Relaxed point defects in YGa2 (P6/mmm)

Each is one defect in a periodic cell, named by the atoms that it adds and removes. Nearby atoms may have rearranged, and its site needn't be the most stable one. Unless it was free, the lattice is the bulk crystal's, which may come from another functional.

In in place of one Y atom (Ga32InY15), relaxed in r2SCAN:
48
Lattice="-6.2637 3.6163 -8.2704 2.0879 -10.849 0 4.1758 -21.698 16.5408" pbc="T T T"
Ga -4.175 -2.412 -6.252
Ga -4.175 -4.81 -6.091
Y -2.088 -3.616 -4.135
Y -4.179 -0.006 -4.135
Ga -2.097 -1.212 -2.18
Ga 0 -9.643 -2.126
Ga -2.088 -6.028 -2.071
Ga -4.177 -4.822 -2.071
Ga -2.087 -13.26 -2.018
Ga -2.08 -8.443 -2.041
Y -2.11 -10.851 0
Y -0.009 -7.213 0
Y -2.1 -3.637 0
In 0 0 0
Ga -2.087 -13.26 2.018
Ga -2.08 -8.443 2.041
Ga 0 -4.821 2.018
Ga 0 -16.877 2.071
Ga -2.089 -15.671 2.071
Ga 0 -9.643 2.126
Ga 2.087 -13.271 2.18
Ga -0.009 -12.061 2.18
Y 0 -14.465 4.135
Y -2.092 -10.855 4.135
Y 0.004 -7.226 4.135
Y 2.088 -10.849 4.17
Ga 0 -19.287 6.144
Ga 0.009 -16.869 6.091
Ga -2.087 -15.659 6.091
Ga 2.08 -20.488 6.23
Ga 2.089 -13.26 6.2
Ga 0 -12.053 6.2
Ga 0 -24.11 6.252
Ga 2.087 -15.671 6.252
Y 0.009 -21.718 8.27
Y 2.11 -18.08 8.27
Y 0.012 -14.445 8.27
Y 2.088 -10.849 8.27
Ga 4.177 -24.109 10.341
Ga 2.088 -22.902 10.341
Ga 2.08 -20.488 10.311
Ga 2.087 -15.671 10.289
Ga 2.097 -27.718 10.45
Ga 0 -19.287 10.397
Y 4.176 -21.698 12.371
Y 2.092 -18.075 12.406
Ga 4.175 -24.12 14.361
Ga 4.175 -26.519 14.522

One Y vacancy (Ga32Y15), relaxed in r2SCAN:
47
Lattice="-6.2637 3.6163 -8.2704 2.0879 -10.849 0 4.1758 -21.698 16.5408" pbc="T T T"
Ga -4.17 -2.411 -6.204
Ga -4.173 -4.812 -6.14
Y -2.088 -3.616 -4.135
Y -4.173 0.005 -4.135
Ga -2.054 -8.458 -2.174
Ga -2.085 -13.265 -2.067
Ga -2.097 -6.044 -2.055
Ga -4.186 -4.838 -2.055
Ga -2.095 -1.213 -2.131
Ga 0.048 -9.671 -1.757
Y -2.163 -10.872 0
Y -0.018 -7.156 0
Y -2.101 -3.64 0
Ga 0.048 -9.671 1.757
Ga -0.009 -16.893 2.055
Ga -2.098 -15.687 2.055
Ga -2.085 -13.265 2.067
Ga 2.085 -13.27 2.131
Ga -0.007 -12.062 2.131
Ga -0.006 -4.822 2.067
Ga -2.054 -8.458 2.174
Y 0 -14.465 4.135
Y -2.085 -10.844 4.135
Y 2.088 -10.849 4.066
Y -0.003 -7.238 4.135
Ga 2.054 -20.473 6.096
Ga 0.007 -16.869 6.14
Ga -2.085 -15.661 6.14
Ga 0.006 -24.109 6.204
Ga 2.085 -15.666 6.204
Ga 2.098 -13.244 6.215
Ga 0.009 -12.038 6.215
Ga -0.048 -19.259 6.513
Y 0.018 -21.775 8.27
Y 2.163 -18.059 8.27
Y 0.013 -14.442 8.27
Y 2.088 -10.849 8.27
Ga -0.048 -19.259 10.027
Ga 4.186 -24.093 10.325
Ga 2.097 -22.887 10.325
Ga 2.085 -15.666 10.337
Ga 2.095 -27.718 10.401
Ga 2.054 -20.473 10.445
Y 2.085 -18.087 12.406
Y 4.176 -21.698 12.474
Ga 4.173 -24.119 14.41
Ga 4.17 -26.52 14.474

One Ga vacancy (Ga31Y16), relaxed in r2SCAN:
47
Lattice="-6.2637 3.6163 -8.2704 2.0879 -10.849 0 4.1758 -21.698 16.5408" pbc="T T T"
Ga -4.185 -2.605 -6.203
Y -4.18 -0.012 -4.151
Ga -2.087 -13.262 -2.057
Ga 0.002 -9.643 -2.079
Ga -2.087 -8.436 -2.067
Ga -2.093 -6.024 -2.064
Ga -4.179 -4.82 -2.097
Ga -2.086 -1.207 -2.068
Y 0.006 -14.459 0.01
Y 2.084 -10.86 0.021
Y -2.079 -10.839 0.015
Y 0.002 -7.234 0.03
Ga 0.001 -16.877 2.068
Ga -2.091 -15.669 2.068
Ga 2.085 -13.256 2.068
Ga -2.075 -13.248 2.068
Ga -0.004 -11.992 2.068
Ga 0.163 -9.539 2.068
Ga -2.058 -8.467 2.068
Ga 0.04 -4.834 2.068
Y 0.006 -14.459 4.126
Y 2.084 -10.86 4.115
Y -2.079 -10.839 4.12
Y 0.002 -7.234 4.106
Ga 0.001 -24.111 6.192
Ga 2.09 -20.492 6.214
Ga 0.001 -19.285 6.202
Ga -0.005 -16.873 6.199
Ga -2.091 -15.669 6.232
Ga 2.086 -15.672 6.202
Ga 2.094 -13.264 6.203
Ga 0.002 -12.056 6.203
Y 2.095 -25.306 8.291
Y -0.004 -21.71 8.286
Y 4.174 -21.706 8.28
Y 2.073 -18.073 8.287
Ga 1.944 -27.642 10.338
Ga 4.171 -24.108 10.338
Ga 2.032 -22.932 10.338
Ga 2.084 -20.509 10.338
Ga 0.008 -19.247 10.338
Ga 2.058 -15.698 10.338
Y 4.161 -28.922 12.389
Y 2.095 -25.306 12.385
Y 4.174 -21.706 12.396
Ga 4.174 -26.521 14.474
Ga 4.182 -24.113 14.473
